Relaxed structures: I4/mmm Mn2Au(110) on Fd-3m SrPd2(111)

4 cells of Mn2Au(110) on 3 of SrPd2(111), with [1-11] along [1-21]; the film is strained by +2.6% and −1.7% in the plane and −0.5% along its normal. The learned potential PET-MAD placed the film on the substrate, for up to three pairs of terminations. DFT then relaxed up to 6 Å on each side of the interface, with the rest of the substrate held and the rest of the film rigid, and the same atoms of each slab alone.

The interface (20 Au, 40 Mn, 36 Pd and 18 Sr atoms), relaxed in r2SCAN+rVV10:
114
Lattice="0 9.594 0 -8.3087 -4.797 0 0 0 38.4" pbc="T T F"
Sr -8.306 -1.597 7.065
Sr -2.767 -1.597 7.065
Sr -5.537 3.2 7.065
Pd -6.935 -4.004 8.679
Pd -5.54 -1.583 8.677
Pd -6.914 0.796 8.678
Pd -4.166 0.793 8.679
Pd -1.375 0.796 8.678
Pd -2.771 3.214 8.677
Pd -4.144 5.593 8.678
Pd -1.396 5.59 8.679
Pd -0.001 8.011 8.677
Sr -2.771 -1.598 10.405
Sr -5.541 3.199 10.405
Sr -0.002 3.199 10.405
Pd -5.537 -3.197 10.924
Pd -8.307 1.6 10.924
Pd -2.768 1.6 10.924
Sr -5.542 -0.001 11.493
Sr -0.003 -0.001 11.493
Sr -2.773 4.796 11.493
Pd -6.924 -2.398 13.177
Pd -4.154 -2.399 13.177
Pd -2.77 0 13.177
Pd -6.924 2.398 13.177
Pd -4.154 2.399 13.177
Pd -1.385 2.398 13.177
Pd -5.539 4.797 13.177
Pd 0 4.797 13.177
Pd -1.385 7.196 13.177
Sr -5.54 0.001 14.899
Sr -0.002 0.001 14.899
Sr -2.77 4.798 14.893
Pd -2.767 -1.594 15.406
Pd -5.542 3.194 15.406
Pd 0 3.198 15.405
Sr -8.303 1.596 15.991
Sr -2.764 1.597 15.991
Sr -5.537 6.394 15.988
Pd -4.142 3.982 17.638
Pd -2.75 6.393 17.638
Pd -8.3 -3.184 17.667
Pd -6.932 -0.814 17.666
Pd -4.155 -0.812 17.658
Pd -1.39 -0.788 17.659
Pd -5.552 1.598 17.66
Pd -6.913 4.004 17.658
Pd -1.361 3.984 17.669
Sr -2.83 1.582 19.346
Sr -5.466 6.354 19.337
Sr -0.018 6.456 19.346
Pd -5.629 -0.052 19.919
Pd 0 0.102 19.919
Pd -2.691 4.75 19.901
Mn -2.774 -1.599 21.939
Mn -5.544 3.197 21.936
Au -0.011 3.202 21.885
Mn -6.99 -4.001 22.127
Mn -5.572 -1.544 22.127
Mn -6.904 0.77 22.103
Au -4.129 0.827 22.088
Mn -1.352 0.793 22.103
Mn -2.769 3.251 22.12
Au -4.201 5.621 22.067
Mn -1.432 5.565 22.121
Au -0.013 7.956 22.088
Au -6.216 -2.81 24.421
Mn -7.626 -0.424 24.366
Mn -4.856 -0.399 24.434
Au -2.081 -0.414 24.38
Au -6.223 2.005 24.379
Mn -3.447 2.001 24.413
Mn -0.679 2.015 24.366
Mn -7.624 4.4 24.435
Mn -4.86 4.378 24.392
Au -2.093 4.404 24.447
Mn -3.454 6.812 24.392
Mn -0.69 6.778 24.412
Au -8.302 -1.606 26.757
Mn -5.524 -1.591 26.757
Mn -6.926 0.778 26.757
Au -4.148 0.792 26.757
Mn -1.37 0.807 26.757
Au -8.302 3.191 26.757
Mn -5.524 3.206 26.757
Mn -2.772 3.176 26.757
Mn -6.926 5.575 26.757
Au -4.148 5.59 26.757
Mn -1.37 5.604 26.757
Mn -2.772 7.973 26.757
Au -6.225 -2.805 29.084
Mn -7.601 -0.392 29.084
Mn -4.849 -0.421 29.084
Au -2.071 -0.407 29.084
Au -6.225 1.992 29.084
Mn -3.447 2.006 29.084
Mn -0.694 1.977 29.084
Mn -7.601 4.405 29.084
Mn -4.849 4.376 29.084
Au -2.071 4.39 29.084
Mn -3.447 6.803 29.084
Mn -0.694 6.774 29.084
Au -8.302 -1.606 31.41
Mn -5.524 -1.591 31.41
Mn -6.926 0.778 31.41
Au -4.148 0.792 31.41
Mn -1.37 0.807 31.41
Au -8.302 3.191 31.41
Mn -5.524 3.206 31.41
Mn -2.772 3.176 31.41
Mn -6.926 5.575 31.41
Au -4.148 5.59 31.41
Mn -1.37 5.604 31.41
Mn -2.772 7.973 31.41

The strained slab of I4/mmm Mn2Au(110) alone (20 Au and 40 Mn atoms), relaxed in r2SCAN+rVV10:
60
Lattice="0 9.594 0 -8.3087 -4.797 0 0 0 22.4" pbc="T T F"
Mn -5.54 -1.596 6.526
Mn -6.931 0.793 6.526
Au -4.159 0.798 6.544
Mn -1.386 0.803 6.526
Mn -5.54 3.201 6.526
Mn -2.776 3.192 6.526
Au -0.004 3.197 6.544
Mn -6.931 5.59 6.526
Au -4.159 5.595 6.544
Mn -1.386 5.6 6.526
Mn -2.776 7.989 6.526
Au -0.004 7.994 6.544
Au -6.236 -2.8 8.866
Mn -7.615 -0.393 8.858
Mn -4.856 -0.41 8.858
Au -2.081 -0.401 8.866
Au -6.236 1.997 8.866
Mn -3.461 2.006 8.858
Mn -0.702 1.989 8.858
Mn -7.615 4.404 8.858
Mn -4.856 4.387 8.858
Au -2.081 4.396 8.866
Mn -3.461 6.803 8.858
Mn -0.702 6.786 8.858
Mn -5.535 -1.586 11.2
Mn -6.936 0.783 11.2
Au -4.158 0.798 11.2
Mn -1.38 0.813 11.2
Mn -5.535 3.211 11.2
Mn -2.782 3.182 11.2
Au -0.004 3.197 11.2
Mn -6.936 5.581 11.2
Au -4.158 5.595 11.2
Mn -1.38 5.61 11.2
Mn -2.782 7.979 11.2
Au -0.004 7.994 11.2
Au -6.236 -2.8 13.526
Mn -7.612 -0.386 13.526
Mn -4.859 -0.416 13.526
Au -2.081 -0.401 13.526
Au -6.236 1.997 13.526
Mn -3.458 2.012 13.526
Mn -0.705 1.983 13.526
Mn -7.612 4.41 13.526
Mn -4.859 4.381 13.526
Au -2.081 4.396 13.526
Mn -3.458 6.809 13.526
Mn -0.705 6.78 13.526
Mn -5.535 -1.586 15.853
Mn -6.936 0.783 15.853
Au -4.158 0.798 15.853
Mn -1.38 0.813 15.853
Mn -5.535 3.211 15.853
Mn -2.782 3.182 15.853
Au -0.004 3.197 15.853
Mn -6.936 5.581 15.853
Au -4.158 5.595 15.853
Mn -1.38 5.61 15.853
Mn -2.782 7.979 15.853
Au -0.004 7.994 15.853

The interface (20 Au, 40 Mn, 36 Pd and 18 Sr atoms), relaxed in r2SCAN+rVV10:
114
Lattice="0 9.594 0 -8.3087 -4.797 0 0 0 38.4" pbc="T T F"
Pd -8.307 -4.793 6.676
Pd -5.538 0.004 6.676
Pd -2.768 4.801 6.676
Sr -5.541 3.192 6.914
Sr -0.002 3.192 6.914
Sr -2.772 7.989 6.914
Pd -5.539 -1.607 8.817
Pd -6.93 0.802 8.819
Pd -4.146 0.801 8.819
Pd -1.391 0.802 8.819
Pd -2.77 3.19 8.817
Pd -6.915 5.598 8.819
Pd -4.161 5.599 8.819
Pd -1.376 5.598 8.819
Pd 0 7.987 8.817
Sr -2.771 -1.601 10.421
Sr -5.541 3.196 10.421
Sr -0.002 3.196 10.421
Pd -5.539 -3.198 11.038
Pd -2.769 1.599 11.038
Pd 0 6.396 11.038
Sr -5.542 -0.003 11.571
Sr -2.772 4.794 11.571
Sr -0.003 9.591 11.571
Pd -6.924 -2.398 13.267
Pd -4.154 -2.399 13.267
Pd -2.77 0 13.267
Pd -6.924 2.398 13.267
Pd -4.154 2.399 13.267
Pd -1.385 2.398 13.267
Pd -5.539 4.797 13.267
Pd 0 4.797 13.267
Pd -1.385 7.196 13.267
Sr -5.54 -0.001 14.96
Sr -2.772 4.797 14.959
Sr -0.001 9.592 14.963
Pd -8.307 -1.605 15.49
Pd -5.54 3.195 15.49
Pd -2.767 7.994 15.5
Sr -2.768 1.584 16.098
Sr -5.532 6.397 16.103
Sr -0.009 6.399 16.101
Pd -6.91 -0.818 17.711
Pd -4.161 -0.799 17.736
Pd -1.386 -0.799 17.738
Pd -5.539 1.587 17.712
Pd -0.02 1.588 17.719
Pd -6.945 3.988 17.716
Pd -4.165 4.018 17.711
Pd -1.395 4.006 17.708
Pd -2.772 6.39 17.735
Sr -8.203 1.45 19.543
Sr -2.842 1.768 19.532
Sr -5.645 6.316 19.564
Au -3.175 7.563 22.346
Au -7.316 0.398 22.407
Mn -4.551 0.363 22.424
Mn -5.948 2.806 22.385
Au -3.166 2.768 22.441
Mn -0.401 2.794 22.387
Au -7.288 5.207 22.368
Mn -1.769 5.176 22.439
Mn -5.949 -1.983 22.546
Mn -1.74 0.356 22.478
Mn -4.51 5.155 22.506
Mn -0.406 7.602 22.53
Mn -6.621 -3.22 24.781
Mn -8.01 -0.823 24.763
Au -5.237 -0.799 24.809
Mn -2.47 -0.823 24.753
Mn -6.624 1.595 24.765
Mn -3.853 1.57 24.784
Au -1.08 1.589 24.774
Mn -8 3.989 24.769
Au -5.233 3.968 24.787
Mn -2.459 3.989 24.777
Mn -3.852 6.39 24.766
Au -1.084 6.372 24.802
Mn -5.937 -2.03 27.13
Au -7.313 0.384 27.13
Mn -4.535 0.398 27.13
Mn -1.782 0.369 27.13
Mn -5.937 2.767 27.13
Au -3.159 2.782 27.13
Mn -0.381 2.797 27.13
Au -7.313 5.181 27.13
Mn -4.535 5.195 27.13
Mn -1.782 5.166 27.13
Au -3.159 7.579 27.13
Mn -0.381 7.594 27.13
Mn -6.612 -3.2 29.456
Mn -8.014 -0.83 29.456
Au -5.236 -0.816 29.456
Mn -2.458 -0.801 29.456
Mn -6.612 1.597 29.456
Mn -3.86 1.568 29.456
Au -1.082 1.583 29.456
Mn -8.014 3.967 29.456
Au -5.236 3.981 29.456
Mn -2.458 3.996 29.456
Mn -3.86 6.365 29.456
Au -1.082 6.38 29.456
Mn -5.937 -2.03 31.783
Au -7.313 0.384 31.783
Mn -4.535 0.398 31.783
Mn -1.782 0.369 31.783
Mn -5.937 2.767 31.783
Au -3.159 2.782 31.783
Mn -0.381 2.797 31.783
Au -7.313 5.181 31.783
Mn -4.535 5.195 31.783
Mn -1.782 5.166 31.783
Au -3.159 7.579 31.783
Mn -0.381 7.594 31.783
